Relaxed structures: amorphous Ge27Se39Te24S10

A learned potential made each cell by melting and quenching, and DFT then relaxed it at 0 K.

A cell of the glass, with its volume free (27 Ge, 10 S, 39 Se and 24 Te atoms), relaxed in r2SCAN+rVV10:
100
Lattice="14.8031 0 0 0 14.8031 0 0 0 14.8031" pbc="T T T"
S 4.874 3.06 0.032
Te 1.268 1.527 0.094
Ge 9.998 9.971 0.549
Se 11.634 4.753 0.743
Se 11.93 8.611 0.885
Se 0.957 8.797 0.95
S 8.247 8.854 1.326
S 4.814 9.065 1.317
Ge 6.619 10.369 1.426
Se 4.022 14.376 1.452
S 10.215 11.922 1.596
Ge 6.207 13.42 1.598
Ge 5.179 1.624 1.722
Ge 1.16 11.03 1.812
Se 7.828 5.267 1.997
Te 7.59 0.795 2.087
Te 13.908 12.617 2.298
Ge 10.148 5.004 2.597
Te 13.141 2.121 2.791
Te 3.514 6.405 3.293
Se 6.577 11.803 3.318
Se 4.1 2.878 3.432
Ge 4.199 8.887 3.464
Te 10.603 2.598 3.644
Se 10.682 7.056 3.747
Te 2.405 10.74 4.096
Te 1.393 0.272 4.81
Te 6.294 9.155 5.036
Te 14.642 2.447 5.138
Ge 5.39 2.227 5.294
Se 6.894 6.538 5.331
Te 7.655 3.577 5.52
Se 6.07 14.77 5.479
Te 14.668 6.119 5.559
Ge 9.261 6.901 5.669
Se 12.942 9.762 5.694
Te 14.736 12.772 5.663
Te 2.579 5.907 5.818
Te 12.257 13.741 6.316
Se 10.711 5.205 6.543
Se 9.265 8.836 6.987
Ge 14.55 8.372 7.085
Se 3.974 2.42 7.19
Te 3.761 9.237 7.34
Se 3.03 13.318 7.343
Ge 4.705 0.158 7.418
Ge 11.563 9.313 7.522
Se 6.663 11.725 7.574
S 9.123 14.283 7.778
Se 7.652 3.283 8.084
Se 11.404 2.166 8.178
Ge 4.377 11.584 8.336
Ge 9.847 4.138 8.443
S 12.814 7.872 8.609
Ge 12.514 12.619 8.672
Te 0.181 11.908 8.986
Ge 7.431 13.402 9.016
Se 10.867 10.987 9.063
Se 0.216 1.127 9.152
Se 13.598 4.881 9.339
Te 1.92 8.593 9.307
Ge 10.26 0.414 9.437
Se 5.726 0.132 9.543
Te 6.193 6.581 9.599
Ge 13.305 2.586 9.788
Se 9.774 5.29 10.504
Te 2.136 2.077 10.617
Se 6.181 8.888 10.603
Se 11.945 14.039 10.552
Se 4.079 11.788 10.677
S 8.885 1.402 10.857
Ge 3.847 9.403 10.92
Se 8.246 12.429 11.03
Se 5.571 3.149 11.221
Ge 12.056 4.958 11.164
Se 14.723 11.987 11.517
Se 2.893 5.856 11.632
Ge 5.241 5.446 11.716
Se 12.309 2.677 11.934
Ge 8.443 14.458 12.223
Se 14.623 9.77 12.309
Te 2.368 0.269 12.578
Se 12.874 6.683 12.558
Se 6.262 0.068 13.064
S 3.668 9.056 13.129
Se 10.179 10.752 13.109
Ge 6.368 2.411 13.317
S 9.291 6.897 13.435
Se 8.58 3.2 13.667
Se 5.901 6.344 13.823
Ge 1.697 9.878 13.775
S 10.027 14.626 13.77
Te 0.289 3.867 13.934
Te 2.218 5.795 14.095
Ge 7.97 5.352 14.426
Ge 11.309 6.754 14.357
Ge 10.917 12.644 14.381
Se 6.599 11.999 14.517
Te 13.297 13.618 14.629
Se 2.177 12.022 14.673

A cell of the glass, with its volume free (27 Ge, 10 S, 39 Se and 24 Te atoms), relaxed in r2SCAN+rVV10:
100
Lattice="14.6782 0 0 0 14.6782 0 0 0 14.6782" pbc="T T T"
Te 7.553 2.837 0.167
Se 9.956 3.624 0.164
Se 13.887 8.679 0.176
Ge 0.817 4.302 0.487
Te 10.112 14.091 0.688
Se 3.01 13.689 0.801
Se 2.207 6.217 0.914
Ge 13.069 6.786 1.377
Se 7.07 7.287 1.415
Se 4.243 2.832 1.629
Se 10.799 7.061 1.993
Te 9.672 10.798 2.101
Ge 4.211 0.497 2.197
Te 6.851 0.149 2.348
Te 5.629 10.999 2.273
Se 0.765 2.985 2.456
Ge 7.642 9.327 2.628
Te 12.005 14.298 2.647
Te 3.613 9.153 2.699
S 14.267 6.609 3.246
Te 1.711 11.038 3.229
S 11.989 3.667 3.4
Ge 7.227 6.327 3.581
Ge 14.058 4.439 3.685
Ge 4.995 3.223 3.844
Ge 10.797 5.515 3.792
Se 8.669 4.485 3.972
Se 5.097 5.531 4.342
Se 10.364 0.496 4.436
Te 2.916 14.659 4.401
Se 6.718 1.71 4.481
Se 7.794 8.264 4.8
Se 14.127 0.868 5.108
Te 10.372 10.786 5.053
Te 3.051 2.554 5.446
Te 12.718 9.534 5.648
S 11.433 6.564 5.68
Ge 1.568 10.581 5.765
Se 0.051 4.389 5.932
S 1.375 8.35 5.947
Se 6.706 11.691 5.878
Ge 11.993 1.017 6.109
Se 14.202 11.58 6.465
Ge 12.614 5.004 6.809
S 4.852 8.335 6.822
S 3.119 11.613 7.057
Ge 5.1 10.533 7.177
Te 0.635 14.544 7.288
Te 11.067 3.028 7.483
Se 11.543 13.741 7.479
Ge 2.788 8.008 7.633
Te 4.648 1.296 7.817
Se 9.976 10.653 7.845
Te 6.625 5.163 7.991
Ge 7.937 11.753 7.954
Se 2.623 5.714 8.111
Se 13.683 6.069 8.621
Te 8.309 14.241 8.714
Te 2.127 1.653 8.921
Se 9.808 6.862 8.905
Se 6.213 10.704 9.285
Se 1.95 9.386 9.403
Ge 4.539 5.506 9.528
Ge 12.811 14.003 9.469
Te 7.889 3.411 9.649
Te 0.268 12.433 9.754
Ge 11.885 6.65 10.016
Te 5.89 14.465 9.988
Se 13.386 1.511 10.234
Ge 9.262 5.374 10.675
Se 3.99 3.602 10.788
S 12.842 8.486 10.845
Se 9.261 9.936 10.914
Se 4.854 7.391 10.978
Ge 2.633 8.109 11.244
S 11.334 5.031 11.471
Se 10.129 1.443 11.769
Te 11.353 13.378 11.776
Se 1.133 6.313 11.901
Ge 11.294 9.527 12.064
Se 7.722 6.24 12.243
Ge 13.518 0.288 12.288
S 4.358 12.065 12.349
Te 0.957 13.504 12.263
Ge 6.723 11.629 12.362
Te 7.231 1.233 12.455
Ge 8.455 8.478 12.636
Se 12.677 11.314 12.743
Ge 3.295 4.869 12.837
Se 4.687 1.243 13.118
Se 2.484 9.406 13.24
Se 1.709 3.02 13.431
Se 6.54 9.447 13.567
S 10.43 8.293 13.71
Ge 4.695 13.67 13.809
Ge 10.828 1.566 14.02
Ge 1.145 7.61 13.99
Se 13.247 1.533 14.241
Se 13.291 4.978 14.54
Se 6.863 13.142 14.64

A cell of the glass, with its volume free (27 Ge, 10 S, 39 Se and 24 Te atoms), relaxed in r2SCAN+rVV10:
100
Lattice="14.7054 0 0 0 14.7054 0 0 0 14.7054" pbc="T T T"
Ge 12.109 2.32 0.034
Se 4.358 0.065 0.244
Se 9.836 2.714 0.551
Se 2.368 3.422 0.575
Ge 0.03 3.813 0.727
Ge 2.373 1.105 1.076
Ge 9.23 4.934 1.277
Te 8.008 9.925 1.439
Te 6.087 11.781 1.379
S 14.665 5.895 1.525
Ge 1.77 11.511 1.901
Se 14.156 12.052 1.886
Se 13.49 2.192 1.976
Se 10.824 6.434 2.166
Te 7.342 14.193 2.288
S 2.185 9.367 2.386
Se 7.446 4.258 2.733
Te 9.966 13.579 2.799
Se 3.454 6.148 2.928
Se 3.167 12.881 3.281
Ge 1.171 5.729 3.391
Te 1.972 0.382 3.561
Ge 13.594 11.747 4.174
Se 0.906 3.507 4.269
Ge 10.588 5.776 4.427
Ge 1.601 9.127 4.527
Se 11.692 10.36 4.473
Se 4.788 3.029 4.688
Ge 8.749 4.181 4.729
Se 0.084 7.324 4.774
Se 12.571 4.604 4.89
Ge 9.969 11.967 4.905
Se 13.099 13.96 4.872
Ge 4.315 5.313 4.973
Se 8.218 10.367 5.052
Se 9.492 1.958 5.245
Te 6.574 14.172 5.178
Se 6.207 6.706 5.436
Te 5.953 11.626 5.427
S 3.593 8.85 5.496
Se 0.627 11.003 5.602
Te 10.145 7.653 6.2
Ge 1.593 3.811 6.52
S 2.931 5.6 6.713
Te 7.503 5.041 6.832
S 10.065 12.933 6.945
Ge 12.154 13.74 7.059
Te 5.308 2.546 7.234
Ge 12.661 5.22 7.161
Se 12.423 7.609 7.298
Se 12.637 1.319 7.545
Se 8.766 1.667 7.47
Ge 2.808 1.901 7.539
Te 1.593 14.297 7.499
Ge 3.194 8.855 7.712
Se 14.572 4.244 8.149
Se 0.982 8.143 8.209
S 10.861 4.55 8.356
S 13.387 12.418 8.428
Se 3.682 11.027 8.502
Ge 10.784 2.314 8.622
Se 4.926 7.638 8.787
Te 7.657 10.667 9.285
Te 6.571 14.163 9.415
Ge 5.34 9.789 9.727
Se 2.321 2.506 9.837
Ge 1.465 0.285 10.004
Se 0.616 9.664 9.98
Te 6.497 2.083 10.3
Ge 13.05 13.349 10.475
Te 13.363 6.184 10.629
Se 10.685 13.231 10.667
Se 14.044 0.772 10.872
Se 11.29 9.554 10.884
Se 10.612 2.444 11.022
Te 3.09 13.306 11.169
S 6.247 6.328 11.619
Ge 0.365 7.912 11.602
Te 7.455 12.616 11.635
Te 2.34 6.26 11.787
Te 11.108 7.194 11.804
S 4.794 9.762 11.93
Se 14.275 11.975 11.99
Te 4.435 2.785 12.056
Ge 10.301 0.345 12.192
Ge 4.517 7.586 12.358
Ge 12.695 10.325 12.664
Te 8.011 0.143 13.347
Se 13.385 3.877 13.474
Te 8.873 10.034 13.498
Se 14.199 8.75 13.641
Ge 2.689 13.548 13.688
Ge 6.467 5.752 13.779
Se 11.974 0.111 13.904
Te 5.964 3.264 14.306
S 8.597 6.245 14.285
Se 0.782 0.047 14.369
Se 2.544 11.274 14.368
Te 11.159 11.17 14.558
Se 4.98 7.393 14.687

A cell of the glass, with its volume free (27 Ge, 10 S, 39 Se and 24 Te atoms), relaxed in r2SCAN+rVV10:
100
Lattice="14.6452 0 0 0 14.6452 0 0 0 14.6452" pbc="T T T"
Ge 13.171 1.654 0.048
Te 1.643 9.289 0.214
Se 11.207 0.317 0.265
Te 4.951 4.724 0.305
Te 4.078 0.033 0.41
Ge 0.282 4.622 0.541
Se 9.786 8.908 0.519
Se 0.218 0.181 0.837
Ge 6.404 1.168 0.783
Ge 10.787 11.03 0.894
Ge 9.482 3.899 1.394
Ge 14.131 10.239 1.516
Se 13.257 3.399 1.681
Se 1.418 6.206 1.884
Te 6.801 3.53 2.013
S 9.967 5.827 2.275
Se 6.281 7.514 2.288
Ge 3.349 4.915 2.464
Te 7.032 13.999 2.508
S 13.072 8.632 2.676
Se 0.377 11.894 2.92
Se 10.236 2.395 3.041
Se 2.874 2.62 3.02
Se 11.048 11.868 3.102
Se 7.917 10.932 3.243
Ge 6.079 9.493 3.615
S 4.165 10.604 3.701
Te 2.89 14.297 4.033
Ge 11.826 9.88 4.109
Ge 10.392 4.526 4.267
Ge 5.385 0.017 4.485
Te 4.413 6.199 4.475
Te 12.936 5.116 4.771
Se 1.431 8.541 4.819
Se 10.26 8.278 4.858
Ge 0.324 10.64 4.94
Te 8.035 5.386 5.029
Se 9.425 14.474 5.202
Ge 8.554 9.904 5.279
Ge 3.426 2.735 5.362
Se 5.784 2.173 5.462
S 6.704 8.683 5.605
Ge 3.162 9.986 5.635
Te 13.267 2.671 5.896
Se 12.912 10.7 6.032
Se 2.788 4.914 6.067
Se 5.788 12.905 6.073
Se 1.793 11.804 6.346
Te 2.158 0.945 6.692
Ge 8.023 13.252 6.678
Te 10.717 3.255 7.193
Se 9.069 11.144 7.236
Ge 10.125 0.719 7.316
S 4.388 9.544 7.433
Te 7.776 4.398 7.552
Te 9.834 6.741 8.112
Se 11.855 14.098 8.355
Se 8.119 0.175 8.505
Se 1.004 8.324 8.668
Se 11.83 8.49 8.726
Se 1.595 2.698 8.88
Se 14.13 1.699 9.104
Te 3.95 5.721 9.082
Ge 2.811 9.786 9.051
Se 2.066 12.004 9.509
Te 4.726 0.488 9.849
Se 14.055 5.432 10.017
Ge 1.583 6.481 10.08
Te 10.012 5.227 10.445
Te 8.88 12.324 10.522
Ge 12.761 7.418 10.572
Ge 10.985 13.93 10.58
Te 5.803 6.345 11.027
Se 4.067 9.432 11.036
S 10.292 1.386 11.153
Ge 14.152 0.772 11.331
Se 9.525 10.021 11.435
Te 5.533 13.066 11.433
Ge 3.33 11.654 11.495
Te 4.319 2.521 11.654
Te 6.763 3.811 11.709
S 13.881 9.018 11.735
Se 12.98 13.351 11.716
Se 1.74 0.251 12.016
Se 10.91 6.969 12.035
S 2.148 6.711 12.264
S 13.399 2.465 12.631
Ge 0.341 7.681 13.098
Se 7.569 0.779 13.348
Ge 9.841 1.476 13.356
Ge 8.587 10.295 13.617
Te 1.66 11.863 13.58
Se 10.108 3.812 13.774
S 1.874 3.5 14.016
Se 13.486 6.12 14.033
Se 6.236 10.323 14.006
Ge 1.909 1.239 14.209
Te 5.72 7.802 14.36
Se 12.884 11.242 14.445
Se 9.288 12.445 14.391

A cell of the glass, with its volume free (27 Ge, 10 S, 39 Se and 24 Te atoms), relaxed in r2SCAN+rVV10:
100
Lattice="14.7184 0 0 0 14.7184 0 0 0 14.7184" pbc="T T T"
Ge 6.974 13.378 0.304
Se 5.124 11.927 0.547
Te 12.832 11.879 0.529
Te 0.899 3.419 0.742
Ge 0.237 6.103 0.727
Te 9.135 2.999 0.949
Se 9.022 9.741 0.911
Se 13.17 2.939 1.381
Se 11.155 6.067 1.393
Te 0.481 10.771 1.355
Ge 7.179 4.688 1.466
Te 4.716 3.908 1.817
S 0.579 0.032 1.924
Te 12.322 8.274 1.966
Te 5.515 8.438 2.28
Se 8.196 13.545 2.271
S 11.439 0.019 2.558
Se 3.039 9.069 2.561
Ge 13.447 1.033 2.739
Ge 8.413 11.207 2.696
Ge 12.044 12.605 2.906
Ge 0.789 12.795 2.992
Te 1.814 6.956 3.342
Se 7.73 5.919 3.436
Te 4.377 14.303 3.437
Ge 10.074 5.585 3.476
Se 10.374 11.293 4.078
Se 10.44 3.319 4.152
Se 2.842 12.439 4.18
Te 6.598 10.112 4.265
Ge 4.641 3.918 4.413
Se 13.981 5.326 4.366
Ge 12.776 7.413 4.375
Te 2.237 2.928 4.574
Se 13.748 12.564 4.569
Se 13.77 1.542 5.065
Se 6.318 2.434 5.235
Ge 12.565 3.587 5.208
Se 10.629 6.974 5.296
Se 5.165 5.923 5.685
Ge 3.021 6.919 5.69
Ge 4.751 0.712 5.761
Se 13.771 9.043 5.779
Te 7.661 13.2 5.867
S 3.29 9.143 6.074
Se 2.778 1.646 6.706
S 10.125 1.031 6.996
Te 11.257 11.614 7.093
Se 1.493 5.927 7.235
Te 7.309 8.631 7.406
Se 5.712 13.94 7.36
Se 12.425 3.96 7.555
Ge 9.628 13.619 7.558
Te 13.454 7.697 7.903
Ge 3.793 9.565 8.175
Ge 11.676 1.864 8.398
Se 5.959 10.502 8.42
Te 8.314 4.836 8.594
Te 10.78 8.077 8.705
Se 13.352 0.257 8.818
Se 4.57 4.437 9.185
S 2.329 10.966 9.179
Ge 2.591 5.769 9.303
Te 12.615 11.397 9.487
Te 8.521 13.162 9.837
Te 7.684 7.18 9.869
Se 2.246 1.615 10.048
Se 3.81 7.858 9.98
Ge 10.259 4.634 10.315
Se 11.777 6.511 10.429
Se 10.844 2.35 10.556
Se 0.909 5.094 10.777
S 5.799 1.484 10.894
Ge 4.038 2.876 10.913
Ge 2.223 9.547 10.902
Ge 10.656 12.202 10.96
Ge 13.28 14.694 11.209
S 0.21 8.765 11.312
Te 0.508 13.006 11.524
S 5.134 13.005 11.506
Ge 1.407 0.646 12.056
Se 10.352 10.118 12.126
Te 5.586 5.736 12.178
Ge 0.665 6.818 12.45
Se 6.591 9.68 12.402
Se 11.36 13.975 12.399
Se 9.494 5.2 12.476
Ge 5.017 0.241 12.588
Se 14.106 1.766 12.573
Se 3.891 3.925 13.034
Se 2.838 10.328 13.035
Ge 4.982 11.321 12.975
Te 8.284 3.001 13.071
S 8.366 12.846 13.374
S 13.57 6.167 13.479
Ge 8.508 10.64 13.489
Se 3.019 0.72 13.775
Se 2.22 6.988 14.149
Se 6.364 0.849 14.473
Te 6.878 6.651 14.461

A cell of the glass, with its volume free (27 Ge, 10 S, 39 Se and 24 Te atoms), relaxed in r2SCAN+rVV10:
100
Lattice="14.6939 0 0 0 14.6939 0 0 0 14.6939" pbc="T T T"
Te 11.609 2.148 0.512
Te 10.319 6.326 0.452
Se 2.173 9.211 0.519
Ge 8.548 9.836 0.513
S 5.719 0.353 0.567
S 2.569 2.425 0.56
Te 14.324 4.594 0.551
Ge 14.563 9.357 0.561
Te 10.949 10.705 0.608
S 14.102 11.605 0.74
Te 9.109 1.056 0.914
Te 6.797 11.718 0.945
Ge 12.625 6.222 1.686
Se 2.768 5.667 2.228
Te 9.298 8.095 2.391
Se 13.541 8.302 2.424
Ge 2.923 3.337 2.55
Ge 5.009 0.434 2.719
Se 10.154 13.868 2.71
Se 2.953 13.95 2.706
Se 14.037 14.492 2.784
Ge 14.038 12.121 2.914
Ge 8.102 12.786 2.968
Se 6.152 6.666 3.449
Se 4.978 2.662 3.505
Se 8.478 3.959 3.475
Te 12.066 2.747 3.743
Se 1.028 2.766 3.843
Ge 1.318 0.41 4.005
Se 12.111 11.324 4.085
Te 12.716 5.375 4.162
Ge 3.951 6.221 4.219
Se 6.645 14.273 4.187
Se 1.015 11.337 4.434
Te 8.44 10.727 4.525
Te 5.707 10.329 4.734
Ge 7.689 5.602 4.944
Te 9.747 2.459 5.183
Se 2.835 8.036 5.289
Ge 13.752 10.746 5.684
S 3.625 4.666 5.812
Se 9.368 7.117 5.764
Se 13.639 8.425 6.119
Se 1.346 14.532 6.347
Te 11.918 0.174 6.352
Se 10.078 13.161 6.643
Se 6.159 8.962 6.814
Ge 2.822 6.386 7
Se 6.988 4.766 7.064
Se 4.816 12.395 7.438
Te 1.616 2.045 7.528
Te 13.741 3.008 7.609
S 13.615 11.87 7.61
Ge 8.698 6.228 7.845
Se 10.72 9.457 7.816
Se 0.713 5.966 8.015
Ge 11.407 11.725 8.022
Ge 0.088 8.259 8.182
Se 1.932 9.73 8.288
Ge 5.903 10.584 8.541
Se 5.152 1.218 8.658
Se 4.348 6.559 8.786
Se 10.562 5.192 8.923
Te 12.575 0.95 8.994
Se 9.043 1.597 9.086
Se 7.903 11.54 9.429
Ge 4.472 13.722 9.361
Se 7.675 7.676 9.461
Ge 9.185 9.542 9.626
Ge 3.227 8.391 9.772
S 13.419 8.53 9.933
Ge 6.908 1.809 10.115
Se 11.034 12.788 10.069
Se 2.229 13.763 10.141
Ge 9.187 3.713 10.158
Se 6.846 4.2 10.328
Se 4.826 9.891 10.592
S 5.456 13.166 11.288
Se 1.986 7.391 11.535
Ge 0.154 8.917 11.648
Se 10.338 9.28 11.666
Ge 11.961 11.247 11.785
Te 14.229 2.266 11.861
S 0.792 10.972 11.988
Ge 3.504 13.942 12.147
S 7.246 0.917 12.158
Se 3.66 1.649 12.201
S 9.912 3.669 12.266
Te 13.544 4.782 12.596
Te 4.609 5.93 13.055
Te 7.65 8.635 13.105
Ge 2.84 10.54 13.12
Te 12.709 0.266 13.37
Ge 8.312 2.494 13.362
Se 13.403 8.298 13.43
Te 10.541 12.827 13.569
Se 2.756 12.913 14.062
Ge 4.56 2.06 14.333
Te 6.255 4.104 14.46
Te 5.261 8.084 14.546
